Relaxed structures: Pnnm CuSe2(010) on R-3c LaCuO3(01-12)

6 cells of CuSe2(010) on 4 of LaCuO3(01-12), with [001] along [2-201]; the film is strained by +3.3% and +1.9% in the plane and −3.0% along its normal. The learned potential PET-MAD placed the film on the substrate, for up to three pairs of terminations. DFT then relaxed up to 6 Å on each side of the interface, with the rest of the substrate held and the rest of the film rigid, and the same atoms of each slab alone.

The interface (48 Cu, 24 La, 72 O and 48 Se atoms), relaxed in r2SCAN+rVV10:
192
Lattice="5.4009 5.4696 0 -10.8017 10.9391 0 0 0 35.84" pbc="T T F"
O -0.026 0.293 6.706
O -5.427 5.763 6.706
O -0.026 5.763 6.706
O -2.746 7.923 6.717
O 2.654 7.923 6.717
O -5.427 11.232 6.706
O -8.147 13.393 6.717
O -2.746 13.393 6.717
La -0.2 2.618 7.139
La -2.909 5.591 7.139
La 2.492 5.591 7.139
La -5.601 8.088 7.139
La -0.2 8.088 7.139
La -8.31 11.061 7.139
La -2.909 11.061 7.139
La -5.601 13.557 7.139
O 1.125 3.992 8.613
O -1.573 4.218 8.604
O 3.828 4.218 8.604
O -4.275 9.461 8.613
O 1.125 9.461 8.613
O -6.974 9.687 8.604
O -1.573 9.687 8.604
O -4.275 14.931 8.613
Cu 2.584 2.756 8.809
Cu -0.118 5.45 8.811
Cu 5.283 5.45 8.811
Cu -2.817 8.226 8.809
Cu 2.584 8.226 8.809
Cu -5.518 10.919 8.811
Cu -0.118 10.919 8.811
Cu -2.817 13.696 8.809
O -1.359 1.467 8.957
O -4.061 6.737 8.966
O 1.34 6.737 8.966
O -6.76 6.937 8.957
O -1.359 6.937 8.957
O -9.461 12.207 8.966
O -4.061 12.207 8.966
O -6.76 12.406 8.957
O -2.783 2.992 10.754
O 2.618 2.992 10.754
O -0.094 5.214 10.758
O -8.184 8.462 10.754
O -2.783 8.462 10.754
O -5.494 10.683 10.758
O -0.094 10.683 10.758
O -5.494 16.153 10.758
La -0.119 2.738 10.859
La -2.817 5.464 10.858
La 2.583 5.464 10.858
La -5.52 8.207 10.859
La -0.119 8.207 10.859
La -8.218 10.934 10.858
La -2.817 10.934 10.858
La -5.52 13.677 10.859
O -1.498 6.79 12.426
O -4.224 12.407 12.44
O 3.894 6.757 12.489
O -4.191 6.874 12.456
O -6.93 12.217 12.46
O -1.507 12.243 12.461
O 1.172 1.506 12.564
Cu 2.646 2.757 12.729
O -1.355 4.029 12.725
Cu -0.108 5.484 12.706
Cu 5.327 5.496 12.743
O 1.205 6.915 12.662
Cu -2.798 8.19 12.704
Cu 2.643 8.206 12.715
Cu -0.096 10.926 12.667
Cu -5.479 10.954 12.702
Cu -2.795 13.669 12.689
O -4.071 4.13 12.842
O 1.395 4.245 12.903
O -6.759 9.489 12.9
O -1.387 9.491 12.871
O -4.068 9.647 12.869
O -9.445 9.688 12.872
O -6.712 14.959 12.877
La 0.016 2.869 14.517
O -5.454 5.721 14.53
La -2.856 5.366 14.566
O -0.421 5.614 14.638
La 2.714 5.624 14.635
La -0.153 8.135 14.647
La -5.476 8.154 14.643
La -8.081 10.921 14.597
O -5.455 11.381 14.612
O -2.913 13.319 14.606
La -5.397 13.753 14.61
O -2.438 2.639 14.726
O -2.788 7.787 14.662
La -2.75 10.905 14.69
O -8.026 13.368 14.722
O -0.115 0.291 14.773
O 1.392 4.203 16.071
O -6.779 9.584 16.079
O -4.186 9.553 16.238
O 1.181 9.597 16.163
O 1.323 6.827 16.301
O -1.473 9.537 16.275
O -4.085 14.942 16.257
Cu -8.088 8.194 16.535
Cu -5.558 10.865 16.537
Cu -0.162 10.876 16.535
O -1.393 12.292 16.452
Cu 2.551 2.765 16.557
Cu -2.852 8.27 16.628
Cu 0.118 5.513 16.669
Cu 2.378 8.312 16.726
Cu -10.403 10.973 16.739
O 0.378 1.913 16.916
O -1.162 4.035 17.026
O -4.027 6.688 16.997
O -7.19 12.192 16.983
O 3.991 4.694 17.11
O -4.226 12.217 17.076
O -1.201 6.916 17.213
O 3.49 7.35 18.049
Se -0.478 2.829 18.089
Se 2.846 4.391 18.382
Se -0.746 8.121 18.447
Cu -8.036 11.745 18.591
Se -4 6.258 18.748
Se -7.904 9.241 18.692
Se -4.673 12.002 18.759
Cu -2.932 8.272 19.513
Cu 2.625 6.979 19.748
Cu -0.782 11.477 19.671
Cu -4.614 14.385 19.725
Se -2.986 10.661 19.834
Se -6.099 8.373 19.915
Se -9.933 11.371 19.917
Se -6.954 13.941 20.027
Se -2.862 4.103 20.053
Se 0.297 6.751 20.111
Cu -0.686 4.671 20.304
Se -0.092 10.207 21.689
Se -6.345 11.026 21.71
Se 0.796 3.546 21.769
Se 3.494 6.335 21.789
Se -2.735 7.416 21.77
Se -3.706 13.666 21.882
Cu 0.628 1.087 22.355
Cu 3.275 3.891 22.398
Cu -6.643 8.529 22.416
Cu -3.938 11.192 22.428
Cu -3.035 4.744 22.453
Cu -0.321 7.558 22.458
Se -4.171 8.742 23.061
Se -1.487 11.444 23.108
Se -7.684 12.34 23.09
Se -0.56 4.927 23.162
Se 2.11 7.713 23.152
Se -5.053 15.069 23.166
Se -0.09 1.836 24.78
Se 2.611 4.571 24.78
Se -3.69 5.482 24.78
Se -0.99 8.217 24.78
Se -7.291 9.129 24.78
Se -4.59 11.863 24.78
Cu 0.142 4.346 25.512
Cu 2.842 7.081 25.512
Cu -3.459 7.992 25.512
Cu -0.758 10.727 25.512
Cu -7.059 11.639 25.512
Cu -4.359 14.374 25.512
Se -2.334 4.11 26.106
Se 0.366 6.845 26.106
Se -5.935 7.757 26.106
Se -3.234 10.492 26.106
Se -9.535 11.403 26.106
Se -6.835 14.138 26.106
Se 0.73 3.751 28
Se 3.431 6.485 28
Se -2.87 7.397 28
Se -0.17 10.132 28
Se -6.471 11.043 28
Se -3.77 13.778 28
Cu 0.592 1.153 28.33
Cu 3.292 3.888 28.33
Cu -3.009 4.8 28.33
Cu -0.309 7.535 28.33
Cu -6.609 8.446 28.33
Cu -3.909 11.181 28.33
Se -0.701 5.199 29.216
Se 1.999 7.934 29.216
Se -4.302 8.846 29.216
Se -1.601 11.58 29.216
Se -7.902 12.492 29.216
Se -5.202 15.227 29.216

The strained slab of Pnnm CuSe2(010) alone (24 Cu and 48 Se atoms), relaxed in r2SCAN+rVV10:
72
Lattice="5.4009 5.4696 0 -10.8017 10.9391 0 0 0 24" pbc="T T F"
Se -0.323 2.108 6.766
Se 2.377 4.843 6.766
Se -3.924 5.755 6.767
Se -1.223 8.489 6.766
Se -7.523 9.402 6.766
Se -4.823 12.137 6.767
Cu 0.075 4.434 7.624
Cu 2.776 7.169 7.624
Cu -3.525 8.081 7.625
Cu -0.824 10.815 7.625
Cu -7.125 11.728 7.624
Cu -4.424 14.463 7.624
Se -2.47 4.272 7.928
Se 0.23 7.007 7.928
Se -6.069 7.92 7.929
Se -3.369 10.655 7.93
Se -9.67 11.566 7.928
Se -6.97 14.301 7.927
Se 0.766 3.725 9.857
Se 3.467 6.459 9.857
Se -2.834 7.371 9.857
Se -0.134 10.105 9.857
Se -6.434 11.019 9.857
Se -3.733 13.754 9.857
Cu 0.542 1.217 10.46
Cu 3.242 3.952 10.461
Cu -3.059 4.863 10.46
Cu -0.359 7.598 10.46
Cu -6.659 8.511 10.46
Cu -3.958 11.245 10.46
Se -0.595 5.103 11.164
Se 2.105 7.838 11.164
Se -4.195 8.75 11.164
Se -1.495 11.484 11.164
Se -7.796 12.396 11.164
Se -5.095 15.131 11.164
Se -0.147 1.915 12.822
Se 2.554 4.649 12.822
Se -3.747 5.561 12.822
Se -1.047 8.296 12.822
Se -7.348 9.207 12.822
Se -4.647 11.942 12.822
Cu 0.085 4.425 13.554
Cu 2.785 7.16 13.554
Cu -3.516 8.071 13.554
Cu -0.815 10.806 13.554
Cu -7.116 11.717 13.554
Cu -4.416 14.452 13.554
Se -2.391 4.189 14.148
Se 0.31 6.924 14.148
Se -5.992 7.835 14.148
Se -3.291 10.57 14.148
Se -9.592 11.482 14.148
Se -6.892 14.217 14.148
Se 0.673 3.829 16.042
Se 3.374 6.564 16.042
Se -2.927 7.476 16.042
Se -0.227 10.21 16.042
Se -6.528 11.122 16.042
Se -3.827 13.857 16.042
Cu 0.535 1.232 16.372
Cu 3.235 3.967 16.372
Cu -3.066 4.878 16.372
Cu -0.365 7.613 16.372
Cu -6.666 8.525 16.372
Cu -3.966 11.26 16.372
Se -0.758 5.278 17.258
Se 1.942 8.013 17.258
Se -4.359 8.924 17.258
Se -1.658 11.659 17.258
Se -7.959 12.571 17.258
Se -5.259 15.305 17.258

The interface (48 Cu, 24 La, 72 O and 48 Se atoms), relaxed in r2SCAN+rVV10:
192
Lattice="5.4009 5.4696 0 -10.8017 10.9391 0 0 0 35.84" pbc="T T F"
Cu 2.541 2.731 6.565
Cu -0.159 5.47 6.565
Cu 5.242 5.47 6.565
Cu -2.86 8.2 6.565
Cu 2.541 8.2 6.565
Cu -5.56 10.94 6.565
Cu -0.159 10.94 6.565
Cu -2.86 13.67 6.565
O 1.177 1.38 6.742
O -4.224 6.85 6.742
O -1.524 6.82 6.741
O 1.177 6.85 6.742
O 3.877 6.82 6.741
O -6.925 12.29 6.741
O -4.224 12.319 6.742
O -1.524 12.29 6.741
O -1.502 4.094 6.842
O 1.2 4.107 6.84
O 3.898 4.094 6.842
O -6.903 9.564 6.842
O -4.201 9.577 6.84
O -1.502 9.564 6.842
O 1.2 9.577 6.84
O -4.201 15.046 6.84
La -0.168 2.731 8.405
La -2.868 5.473 8.405
La 2.532 5.473 8.405
La -5.569 8.2 8.405
La -0.168 8.2 8.405
La -8.269 10.943 8.405
La -2.868 10.943 8.405
La -5.569 13.67 8.405
O -0.135 0.153 8.641
O -5.536 5.623 8.641
O -0.136 5.623 8.641
O -2.837 8.046 8.644
O 2.563 8.046 8.644
O -5.536 11.092 8.641
O -8.238 13.515 8.644
O -2.837 13.515 8.644
O 1.056 3.941 10.379
O -1.644 4.265 10.38
O 3.757 4.265 10.38
O -4.345 9.41 10.379
O 1.056 9.41 10.379
O -7.045 9.735 10.38
O -1.644 9.735 10.38
O -4.345 14.88 10.379
Cu 2.566 2.741 10.483
Cu -0.133 5.462 10.482
Cu 5.267 5.462 10.482
Cu -2.834 8.211 10.483
Cu 2.566 8.211 10.483
Cu -5.534 10.931 10.482
Cu -0.133 10.931 10.482
Cu -2.834 13.68 10.483
O -1.356 1.493 10.701
O -4.054 6.71 10.704
O 1.347 6.71 10.704
O -6.757 6.963 10.701
O -1.356 6.963 10.701
O -9.455 12.18 10.704
O -4.054 12.18 10.704
O -6.757 12.432 10.701
La -0.087 2.742 12.312
La -2.789 5.462 12.307
La 2.616 5.472 12.314
La -5.491 8.206 12.306
La -0.086 8.202 12.313
La -8.187 10.928 12.294
La -2.796 10.916 12.292
La -5.493 13.691 12.297
O -2.806 2.978 12.447
O 2.566 3.001 12.434
O -0.104 5.223 12.448
O -2.798 8.432 12.417
O -8.224 8.461 12.401
O -5.512 10.679 12.392
O -0.078 10.674 12.423
O -5.533 16.18 12.428
O -1.549 12.202 14.129
O 1.188 1.44 14.23
O -1.533 6.755 14.227
O -4.24 6.937 14.228
O 1.184 6.918 14.246
O -6.918 12.219 14.155
O -4.245 12.387 14.191
Cu 2.615 2.733 14.346
Cu 5.317 5.456 14.341
O 3.894 6.77 14.257
Cu -2.804 8.22 14.325
Cu -5.495 10.928 14.287
Cu -0.106 10.947 14.328
Cu -2.792 13.66 14.282
Cu -0.093 5.465 14.379
Cu 2.607 8.221 14.379
O -6.755 9.476 14.475
O -1.355 9.476 14.524
O -9.463 9.637 14.483
O -4.058 9.679 14.486
O -6.771 14.964 14.525
O -1.363 4.02 14.583
O -4.065 4.215 14.581
O 1.333 4.176 14.6
La -2.731 5.57 16.045
La -8.143 10.982 16.008
La -2.745 10.996 16.035
La -5.447 13.603 16.004
La -0.019 2.643 16.055
La 2.674 5.549 16.057
La -0.03 8.149 16.06
La -5.474 8.185 16.055
O -5.534 11.125 16.192
O -2.789 13.435 16.174
O -0.061 0.163 16.282
O -0.152 5.742 16.347
O -5.627 5.782 16.26
O -2.874 8.045 16.254
O 2.555 7.983 16.345
O -8.135 13.379 16.287
Se -4.818 4.931 18.65
Se -2.098 7.657 18.731
Se 1.236 4.255 18.783
Se -8.696 9 18.792
Se -5.974 11.699 18.818
Se -1.441 1.515 18.873
Se -4.253 9.891 19.091
Se -6.986 7.206 19.186
Cu -4.509 7.382 19.441
Cu -1.799 10.142 19.428
Cu -8.243 11.239 19.729
Cu -5.536 13.961 19.721
Cu -1.058 3.87 19.799
Cu 1.641 6.591 19.794
Se 2.733 2.815 20.002
Se 0.042 0.072 20.06
Se -3.529 3.628 20.186
Se -0.816 6.363 20.264
Se -3.974 6.828 21.799
Se -1.271 9.577 21.791
Se -7.493 10.42 21.9
Se -4.799 13.153 21.897
Se -0.333 3.139 21.994
Se 2.366 5.875 21.995
Cu -0.543 0.624 22.549
Cu 2.154 3.364 22.529
Cu -4.22 4.344 22.54
Cu -1.518 7.08 22.569
Cu -7.815 7.999 22.642
Cu -5.116 10.736 22.655
Se -5.356 8.246 23.055
Se -2.655 10.987 23.052
Se -8.872 11.815 23.229
Se -6.184 14.544 23.227
Se -1.719 4.535 23.277
Se 0.986 7.281 23.274
Se -1.27 1.366 24.91
Se 1.43 4.101 24.91
Se -4.871 5.013 24.91
Se -2.17 7.747 24.91
Se -8.471 8.659 24.91
Se -5.771 11.394 24.91
Cu -1.039 3.876 25.642
Cu 1.662 6.611 25.642
Cu -4.639 7.523 25.642
Cu -1.939 10.258 25.642
Cu -8.24 11.169 25.642
Cu -5.54 13.904 25.642
Se -3.515 3.641 26.236
Se -0.814 6.375 26.236
Se -7.115 7.287 26.236
Se -4.415 10.022 26.236
Se -10.716 10.933 26.236
Se -8.015 13.668 26.236
Se -0.45 3.281 28.13
Se 2.25 6.016 28.13
Se -4.051 6.927 28.13
Se -1.351 9.662 28.13
Se -7.652 10.574 28.13
Se -4.951 13.308 28.13
Cu -0.589 0.684 28.46
Cu 2.111 3.418 28.46
Cu -4.189 4.33 28.46
Cu -1.489 7.065 28.46
Cu -7.79 7.976 28.46
Cu -5.09 10.711 28.46
Se -1.882 4.729 29.346
Se 0.819 7.464 29.346
Se -5.482 8.376 29.346
Se -2.782 11.111 29.346
Se -9.083 12.022 29.346
Se -6.382 14.757 29.346
